Relaxed structures from a DFT study of Ta(HF)(NH)F adsorbed on N-terminated ε-TaN(10-11)

They can include metastable forms and reference structures, such as a clean host or a free molecule. Learned potentials proposed many of the starting structures, and made any amorphous part.

A slab (F2H2N49Ta49), relaxed in rev-vdW-DF2 with the first 56 atoms held:
102
Lattice="10.7408 0 0 0 10.4199 0 0 0 25" pbc="T T F"
N 3.712 1.023 6
N 9.083 3.628 6
N 3.712 6.233 6
N 9.083 8.838 6
Ta 5.541 0 6.553
Ta 0.17 2.605 6.553
Ta 5.541 5.21 6.553
Ta 0.17 7.815 6.553
Ta 2.224 0 6.961
N 7.594 0.559 6.961
Ta 7.594 2.605 6.961
N 2.224 3.164 6.961
Ta 2.224 5.21 6.961
N 7.594 5.769 6.961
Ta 7.594 7.815 6.961
N 2.224 8.374 6.961
Ta 9.648 0 7.369
Ta 4.277 2.605 7.369
Ta 9.648 5.21 7.369
Ta 4.277 7.815 7.369
N 0.735 1.023 7.922
N 6.106 3.628 7.922
N 0.735 6.233 7.922
N 6.106 8.838 7.922
N 5.292 1.023 8.447
N 10.662 3.628 8.447
N 5.292 6.233 8.447
N 10.662 8.838 8.447
Ta 7.12 0 9
Ta 1.75 2.605 9
Ta 7.12 5.21 9
Ta 1.75 7.815 9
Ta 3.803 0 9.408
N 9.174 0.559 9.408
Ta 9.174 2.605 9.408
N 3.803 3.164 9.408
Ta 3.803 5.21 9.408
N 9.174 5.769 9.408
Ta 9.174 7.815 9.408
N 3.803 8.374 9.408
Ta 0.486 0 9.816
Ta 5.857 2.605 9.816
Ta 0.486 5.21 9.816
Ta 5.857 7.815 9.816
N 2.315 1.023 10.369
N 7.685 3.628 10.369
N 2.315 6.233 10.369
N 7.685 8.838 10.369
N 6.872 1.023 10.894
N 1.501 3.628 10.894
N 6.872 6.233 10.894
N 1.501 8.838 10.894
Ta 8.7 0 11.447
Ta 3.33 2.605 11.447
Ta 8.7 5.21 11.447
Ta 3.33 7.815 11.447
N 0.009 0.548 11.843
N 5.392 3.167 11.842
Ta 0.015 2.592 11.855
Ta 5.386 5.204 11.85
N 0.011 5.752 11.866
Ta 0.026 7.791 11.851
N 5.382 8.379 11.859
Ta 5.399 10.415 11.87
Ta 7.439 2.601 12.279
Ta 2.061 5.215 12.269
Ta 7.438 7.819 12.268
Ta 2.062 10.415 12.263
N 3.888 1.026 12.791
N 9.269 3.627 12.798
N 3.899 6.235 12.801
N 9.279 8.822 12.786
N 8.433 0.974 13.329
N 3.035 3.621 13.33
N 8.416 6.223 13.318
N 3.047 8.828 13.345
Ta 4.91 2.655 13.885
Ta 10.332 5.194 13.95
Ta 4.963 7.855 13.938
Ta 10.359 10.398 13.907
N 1.634 0.551 14.33
Ta 1.509 2.569 14.26
Ta 6.864 5.271 14.279
N 1.623 5.785 14.329
Ta 1.509 7.801 14.274
N 7.008 8.403 14.332
N 7.006 3.218 14.373
Ta 6.946 10.392 14.379
Ta 3.715 0.063 14.585
Ta 3.725 5.251 14.606
Ta 9.101 7.822 14.597
Ta 9.13 2.533 14.657
N 0.028 3.53 15.158
N 5.378 6.238 15.153
N 0.007 8.783 15.16
N 5.325 1.069 15.356
N 8.004 1.261 16.032
Ta 6.394 2.473 16.23
H 8.288 4.788 16.328
H 8.47 0.737 16.777
F 7.952 4.142 17.053
F 5.561 2.915 17.868

A slab (F2H2N49Ta49), relaxed in rev-vdW-DF2 with the first 56 atoms held:
102
Lattice="10.7408 0 0 0 10.4199 0 0 0 25" pbc="T T F"
N 3.712 1.023 6
N 9.083 3.628 6
N 3.712 6.233 6
N 9.083 8.838 6
Ta 5.541 0 6.553
Ta 0.17 2.605 6.553
Ta 5.541 5.21 6.553
Ta 0.17 7.815 6.553
Ta 2.224 0 6.961
N 7.594 0.559 6.961
Ta 7.594 2.605 6.961
N 2.224 3.164 6.961
Ta 2.224 5.21 6.961
N 7.594 5.769 6.961
Ta 7.594 7.815 6.961
N 2.224 8.374 6.961
Ta 9.648 0 7.369
Ta 4.277 2.605 7.369
Ta 9.648 5.21 7.369
Ta 4.277 7.815 7.369
N 0.735 1.023 7.922
N 6.106 3.628 7.922
N 0.735 6.233 7.922
N 6.106 8.838 7.922
N 5.292 1.023 8.447
N 10.662 3.628 8.447
N 5.292 6.233 8.447
N 10.662 8.838 8.447
Ta 7.12 0 9
Ta 1.75 2.605 9
Ta 7.12 5.21 9
Ta 1.75 7.815 9
Ta 3.803 0 9.408
N 9.174 0.559 9.408
Ta 9.174 2.605 9.408
N 3.803 3.164 9.408
Ta 3.803 5.21 9.408
N 9.174 5.769 9.408
Ta 9.174 7.815 9.408
N 3.803 8.374 9.408
Ta 0.486 0 9.816
Ta 5.857 2.605 9.816
Ta 0.486 5.21 9.816
Ta 5.857 7.815 9.816
N 2.315 1.023 10.369
N 7.685 3.628 10.369
N 2.315 6.233 10.369
N 7.685 8.838 10.369
N 6.872 1.023 10.894
N 1.501 3.628 10.894
N 6.872 6.233 10.894
N 1.501 8.838 10.894
Ta 8.7 0 11.447
Ta 3.33 2.605 11.447
Ta 8.7 5.21 11.447
Ta 3.33 7.815 11.447
Ta 5.393 5.203 11.848
N 0.019 5.784 11.803
Ta 5.386 10.412 11.846
N 0.011 0.55 11.869
Ta 0.025 2.59 11.865
N 5.379 3.163 11.854
Ta 0.009 7.817 11.863
N 5.386 8.371 11.86
Ta 7.437 2.598 12.263
Ta 2.083 5.199 12.256
Ta 7.446 7.825 12.278
Ta 2.06 10.418 12.268
N 3.895 1.018 12.789
N 9.277 3.622 12.805
N 3.922 6.231 12.792
N 9.258 8.841 12.828
N 3.025 3.584 13.348
N 8.426 6.191 13.31
N 3.039 8.816 13.341
N 8.418 0.999 13.38
Ta 10.387 5.223 13.836
Ta 4.953 2.632 13.922
Ta 4.992 7.826 13.949
Ta 10.345 10.389 13.949
Ta 6.843 0.009 14.258
N 1.61 0.603 14.319
Ta 1.457 2.622 14.308
N 6.964 3.192 14.282
N 1.672 5.794 14.296
Ta 1.498 7.803 14.267
N 6.983 8.436 14.294
Ta 6.954 5.206 14.414
Ta 3.71 0.047 14.597
Ta 3.751 5.246 14.599
Ta 8.991 2.732 14.658
Ta 9.073 7.657 14.691
N 5.354 0.988 15.155
N 5.349 6.205 15.192
N 10.728 8.734 15.162
N 0.012 3.721 15.296
N 8.084 6.333 16.048
Ta 9.475 4.89 16.454
H 7.425 6.67 16.762
F 10.56 4.352 18.047
F 8.465 5.214 18.584
H 9.331 4.816 18.837

A slab (F2H2N49Ta49), relaxed in rev-vdW-DF2 with the first 56 atoms held:
102
Lattice="10.7408 0 0 0 10.4199 0 0 0 25" pbc="T T F"
N 3.712 1.023 6
N 9.083 3.628 6
N 3.712 6.233 6
N 9.083 8.838 6
Ta 5.541 0 6.553
Ta 0.17 2.605 6.553
Ta 5.541 5.21 6.553
Ta 0.17 7.815 6.553
Ta 2.224 0 6.961
N 7.594 0.559 6.961
Ta 7.594 2.605 6.961
N 2.224 3.164 6.961
Ta 2.224 5.21 6.961
N 7.594 5.769 6.961
Ta 7.594 7.815 6.961
N 2.224 8.374 6.961
Ta 9.648 0 7.369
Ta 4.277 2.605 7.369
Ta 9.648 5.21 7.369
Ta 4.277 7.815 7.369
N 0.735 1.023 7.922
N 6.106 3.628 7.922
N 0.735 6.233 7.922
N 6.106 8.838 7.922
N 5.292 1.023 8.447
N 10.662 3.628 8.447
N 5.292 6.233 8.447
N 10.662 8.838 8.447
Ta 7.12 0 9
Ta 1.75 2.605 9
Ta 7.12 5.21 9
Ta 1.75 7.815 9
Ta 3.803 0 9.408
N 9.174 0.559 9.408
Ta 9.174 2.605 9.408
N 3.803 3.164 9.408
Ta 3.803 5.21 9.408
N 9.174 5.769 9.408
Ta 9.174 7.815 9.408
N 3.803 8.374 9.408
Ta 0.486 0 9.816
Ta 5.857 2.605 9.816
Ta 0.486 5.21 9.816
Ta 5.857 7.815 9.816
N 2.315 1.023 10.369
N 7.685 3.628 10.369
N 2.315 6.233 10.369
N 7.685 8.838 10.369
N 6.872 1.023 10.894
N 1.501 3.628 10.894
N 6.872 6.233 10.894
N 1.501 8.838 10.894
Ta 8.7 0 11.447
Ta 3.33 2.605 11.447
Ta 8.7 5.21 11.447
Ta 3.33 7.815 11.447
Ta 0.023 2.598 11.848
N 5.389 3.179 11.803
Ta 0.016 7.807 11.846
N 0.009 0.558 11.854
Ta 5.38 5.212 11.863
N 0.016 5.766 11.86
N 5.381 8.365 11.869
Ta 5.395 10.405 11.865
Ta 7.453 2.594 12.256
Ta 2.075 5.22 12.278
Ta 7.431 7.813 12.268
Ta 2.067 10.413 12.263
N 3.907 1.017 12.805
N 9.293 3.626 12.792
N 3.887 6.236 12.828
N 9.265 8.833 12.789
N 8.396 0.979 13.348
N 3.055 3.586 13.31
N 8.409 6.212 13.341
N 3.048 8.814 13.38
Ta 5.017 2.618 13.836
Ta 10.323 0.028 13.922
Ta 10.362 5.221 13.949
Ta 4.975 7.784 13.949
Ta 6.827 0.017 14.307
N 1.594 0.587 14.282
N 7.042 3.189 14.296
Ta 6.868 5.198 14.267
N 1.613 5.831 14.294
Ta 1.472 7.824 14.258
N 6.981 8.418 14.32
Ta 1.583 2.602 14.414
Ta 9.122 2.642 14.599
Ta 9.08 7.862 14.596
Ta 3.621 0.127 14.658
Ta 3.703 5.053 14.691
N 10.72 3.6 15.192
N 5.357 6.13 15.162
N 10.724 8.803 15.155
N 5.382 1.116 15.295
N 2.712 3.727 16.047
Ta 4.106 2.286 16.454
H 2.053 4.066 16.761
F 5.2 1.744 18.04
F 3.117 2.634 18.587
H 3.978 2.226 18.839

A slab (F2H2N49Ta49), relaxed in rev-vdW-DF2 with the first 56 atoms held:
102
Lattice="10.7408 0 0 0 10.4199 0 0 0 25" pbc="T T F"
N 3.712 1.023 6
N 9.083 3.628 6
N 3.712 6.233 6
N 9.083 8.838 6
Ta 5.541 0 6.553
Ta 0.17 2.605 6.553
Ta 5.541 5.21 6.553
Ta 0.17 7.815 6.553
Ta 2.224 0 6.961
N 7.594 0.559 6.961
Ta 7.594 2.605 6.961
N 2.224 3.164 6.961
Ta 2.224 5.21 6.961
N 7.594 5.769 6.961
Ta 7.594 7.815 6.961
N 2.224 8.374 6.961
Ta 9.648 0 7.369
Ta 4.277 2.605 7.369
Ta 9.648 5.21 7.369
Ta 4.277 7.815 7.369
N 0.735 1.023 7.922
N 6.106 3.628 7.922
N 0.735 6.233 7.922
N 6.106 8.838 7.922
N 5.292 1.023 8.447
N 10.662 3.628 8.447
N 5.292 6.233 8.447
N 10.662 8.838 8.447
Ta 7.12 0 9
Ta 1.75 2.605 9
Ta 7.12 5.21 9
Ta 1.75 7.815 9
Ta 3.803 0 9.408
N 9.174 0.559 9.408
Ta 9.174 2.605 9.408
N 3.803 3.164 9.408
Ta 3.803 5.21 9.408
N 9.174 5.769 9.408
Ta 9.174 7.815 9.408
N 3.803 8.374 9.408
Ta 0.486 0 9.816
Ta 5.857 2.605 9.816
Ta 0.486 5.21 9.816
Ta 5.857 7.815 9.816
N 2.315 1.023 10.369
N 7.685 3.628 10.369
N 2.315 6.233 10.369
N 7.685 8.838 10.369
N 6.872 1.023 10.894
N 1.501 3.628 10.894
N 6.872 6.233 10.894
N 1.501 8.838 10.894
Ta 8.7 0 11.447
Ta 3.33 2.605 11.447
Ta 8.7 5.21 11.447
Ta 3.33 7.815 11.447
N 0.02 0.56 11.836
N 5.378 8.364 11.841
Ta 0.019 2.598 11.858
N 5.384 3.149 11.862
Ta 5.396 5.186 11.85
N 0.015 5.772 11.86
Ta 0.03 7.809 11.873
Ta 5.384 10.409 11.853
Ta 7.437 2.61 12.268
Ta 2.068 5.209 12.271
Ta 7.43 7.807 12.261
Ta 2.066 10.408 12.275
N 3.897 1.029 12.792
N 9.273 3.631 12.803
N 3.909 6.218 12.784
N 9.254 8.833 12.788
N 8.404 1.012 13.329
N 3.037 3.603 13.345
N 8.422 6.224 13.347
N 3.066 8.792 13.338
Ta 10.274 0.037 13.867
Ta 4.98 2.594 13.941
Ta 10.345 5.244 13.939
Ta 4.988 7.798 13.906
N 1.602 0.564 14.321
Ta 1.496 2.62 14.305
N 7.005 3.185 14.327
Ta 6.879 5.2 14.275
N 1.643 5.808 14.333
N 6.997 8.367 14.334
Ta 6.875 10.387 14.26
Ta 1.567 7.799 14.37
Ta 9.106 2.64 14.606
Ta 3.732 5.236 14.593
Ta 9.07 7.88 14.593
Ta 3.75 10.374 14.669
N 5.397 0.938 15.159
N 0.01 3.627 15.154
N 5.383 6.185 15.159
N 10.702 8.882 15.327
N 2.673 9.261 16.1
Ta 0.967 10.337 16.216
H 3.042 8.73 16.894
F 0.303 0.885 17.787
F 0.736 9.001 18.31
H 0.429 9.849 18.643
